Relaxed crystal structures

CsXeF7 (P213), relaxed in r2SCAN:
{"group": "P2_13", "cell": {"a": 8.52}, "sites": [["Cs", "4a", 0.1011, 0.1011, 0.1011], ["Xe", "4a", 0.4021, 0.4021, 0.4021], ["F", "4a", 0.543, 0.543, 0.543], ["F", "12b", 0.0873, 0.8213, 0.8464], ["F", "12b", 0.1088, 0.6985, 0.1129]]}

CsPbF3 (R3c), relaxed in r2SCAN:
{"group": "R3c", "cell": {"a": 6.912, "c": 16.004}, "sites": [["Cs", "6a", 0, 0, 0.262], ["Pb", "6a", 0, 0, 0.0126], ["F", "18b", 0.4622, 0.0402, 0.2541]]}

CsSnF3 (R3c), relaxed in r2SCAN:
{"group": "R3c", "cell": {"a": 7.169, "c": 15.707}, "sites": [["Cs", "6a", 0, 0, 0.25], ["Sn", "6a", 0, 0, -0.0005], ["F", "18b", 0.4609, 0.0889, 0.2528]]}

CsSnF3 (R3m), relaxed in r2SCAN:
{"group": "R3m", "cell": {"a": 7.117, "c": 7.812}, "sites": [["Cs", "3a", 0, 0, 0.51], ["Sn", "3a", 0, 0, 0.0146], ["F", "9b", 0.1314, -0.1314, 0.8483]]}

Cs3Pb2F7 (Cmc21), relaxed in r2SCAN:
{"group": "Cmc2_1", "cell": {"a": 24.181, "b": 7.081, "c": 6.617}, "sites": [["Cs", "4a", 0, 0.2458, 0.48], ["Cs", "8b", 0.1883, 0.2278, 0.4812], ["Pb", "8b", 0.0983, 0.2563, -0.0104], ["F", "4a", 0, 0.3374, -0.0849], ["F", "8b", 0.1934, 0.1954, -0.0304], ["F", "8b", 0.117, 0.525, 0.2434], ["F", "8b", 0.0899, -0.044, 0.2243]]}

Cs2PbF4 (Aea2), relaxed in r2SCAN:
{"group": "Aea2", "cell": {"a": 7.145, "b": 14.711, "c": 6.57}, "sites": [["Cs", "8b", 0.0225, 0.3523, -0.005], ["Pb", "4a", 0, 0, 0.0057], ["F", "8b", 0.2137, 0.0167, -0.2544], ["F", "8b", -0.0589, 0.1606, -0.034]]}

Cs4Pb3F10 (Pc), relaxed in r2SCAN:
{"group": "Pc", "cell": {"a": 17.159, "b": 7.031, "c": 6.642, "beta": 100.4}, "sites": [["Cs", "2a", 0.14, 0.2502, 0.0494], ["Cs", "2a", -0.1422, 0.2505, -0.1097], ["Cs", "2a", 0.4104, 0.2309, 0.1813], ["Cs", "2a", -0.4123, 0.2699, -0.2329], ["Pb", "2a", -0.0009, 0.7513, -0.0308], ["Pb", "2a", 0.2816, 0.7463, 0.1285], ["Pb", "2a", -0.2831, 0.7548, -0.166], ["F", "2a", 0.0276, 0.9882, -0.2442], ["F", "2a", -0.0138, 0.561, -0.3175], ["F", "2a", 0.1351, 0.6803, -0.0012], ["F", "2a", -0.1406, 0.8308, -0.1688], ["F", "2a", 0.275, 0.9596, -0.1414], ["F", "2a", -0.2723, 0.5426, -0.4276], ["F", "2a", 0.3066, 0.5202, -0.1046], ["F", "2a", -0.3087, 0.9781, -0.423], ["F", "2a", 0.4175, 0.7996, 0.1811], ["F", "2a", -0.4195, 0.6973, -0.2477]]}

CsPbF3 (Pnma), relaxed in r2SCAN:
{"group": "Pnma", "cell": {"a": 6.773, "b": 9.581, "c": 6.858}, "sites": [["Cs", "4c", 0.0112, 0.25, 0.9946], ["Pb", "4b", 0, 0, 0.5], ["F", "4c", 0.4925, 0.25, 0.0634], ["F", "8d", 0.2641, 0.0341, 0.7361]]}

Cs5Pb3F11 (Ima2), relaxed in r2SCAN:
{"group": "Ima2", "cell": {"a": 38.845, "b": 7.114, "c": 6.604}, "sites": [["Cs", "8c", 0.056, 0.5219, -0.005], ["Cs", "8c", 0.1335, 0.4787, 0.4905], ["Cs", "4b", 0.25, 0.5003, 0.4917], ["Pb", "4a", 0, 0, 0.0039], ["Pb", "8c", 0.1887, 0.5043, -0.0009], ["F", "8c", 0.0065, 0.215, -0.255], ["F", "8c", 0.0607, -0.0596, -0.0386], ["F", "4b", 0.25, 0.5814, -0.066], ["F", "8c", 0.1293, 0.4437, -0.0271], ["F", "8c", 0.1786, 0.7767, 0.2515], ["F", "8c", 0.1947, 0.2063, 0.2341]]}

CsAlF4 (P-62m), relaxed in r2SCAN:
{"group": "P-62m", "cell": {"a": 9.467, "c": 3.716}, "sites": [["Cs", "3g", 0.5694, 0, 0.5], ["Al", "3f", 0.2173, 0, 0], ["F", "3f", 0.8454, 0, 0], ["F", "3g", 0.2093, 0, 0.5], ["F", "6j", 0.4215, 0.1573, 0]]}

Cs3Pb2F7 (Pc), relaxed in r2SCAN:
{"group": "Pc", "cell": {"a": 24.216, "b": 7.079, "c": 6.616, "beta": 89.53}, "sites": [["Cs", "2a", 0.0975, 0.2509, -0.0192], ["Cs", "2a", -0.0985, 0.2454, -0.0361], ["Cs", "2a", 0.2854, 0.2306, -0.0212], ["Cs", "2a", -0.2856, 0.2694, -0.0317], ["Cs", "2a", 0.4097, 0.2709, 0.4819], ["Cs", "2a", 0.5899, 0.2294, 0.4765], ["Pb", "2a", 0, 0.7499, -0.027], ["Pb", "2a", 0.1966, 0.7469, -0.0101], ["Pb", "2a", -0.1969, 0.7529, -0.0259], ["Pb", "2a", 0.5, 0.7502, 0.4879], ["F", "2a", 0.0181, 0.9855, -0.2568], ["F", "2a", -0.009, 0.562, -0.309], ["F", "2a", 0.0952, 0.6805, -0.0648], ["F", "2a", -0.0977, 0.8255, -0.0878], ["F", "2a", 0.1903, 0.9575, -0.2774], ["F", "2a", -0.1877, 0.543, -0.2927], ["F", "2a", 0.2128, 0.5229, -0.2565], ["F", "2a", -0.212, 0.9745, -0.2737], ["F", "2a", 0.2916, 0.8022, -0.0291], ["F", "2a", -0.2924, 0.6947, -0.0491], ["F", "2a", 0.4027, 0.6921, 0.4513], ["F", "2a", 0.5976, 0.8092, 0.4411], ["F", "2a", 0.5098, 0.5346, 0.2279], ["F", "2a", 0.4891, 0.9665, 0.2297]]}

Cs2PbF4 (Pbcn), relaxed in r2SCAN:
{"group": "Pbcn", "cell": {"a": 7.152, "b": 6.566, "c": 14.714}, "sites": [["Cs", "8d", 0.5224, 0.256, 0.3975], ["Pb", "4c", 0, 0.2667, 0.25], ["F", "8d", 0.2135, 0.0064, 0.2668], ["F", "8d", -0.0596, 0.2271, 0.4106]]}

Cs3Pb2F7 (Pnma), relaxed in r2SCAN:
{"group": "Pnma", "cell": {"a": 6.617, "b": 24.179, "c": 7.084}, "sites": [["Cs", "4c", 0.75, 0.25, 0.4971], ["Cs", "8d", 0.7516, 0.4382, 0.4787], ["Pb", "8d", 0.2588, 0.3484, 0.5056], ["F", "4c", 0.1864, 0.25, 0.5858], ["F", "8d", 0.237, 0.4435, 0.4451], ["F", "8d", 0.5133, 0.3665, 0.7744], ["F", "8d", 0.4923, 0.3399, 0.205]]}

Cs3Pb2F7 (C2/c), relaxed in r2SCAN:
{"group": "C2/c", "cell": {"a": 24.342, "b": 7.076, "c": 6.587, "beta": 89.22}, "sites": [["Cs", "4e", 0, 0.2576, 0.75], ["Cs", "8f", 0.1878, 0.2342, 0.7574], ["Pb", "8f", 0.0991, 0.25, 0.2668], ["F", "4e", 0, 0.3189, 0.25], ["F", "8f", 0.195, 0.1913, 0.231], ["F", "8f", 0.1121, 0.52, 0.5225], ["F", "8f", 0.0878, -0.0505, 0.491]]}
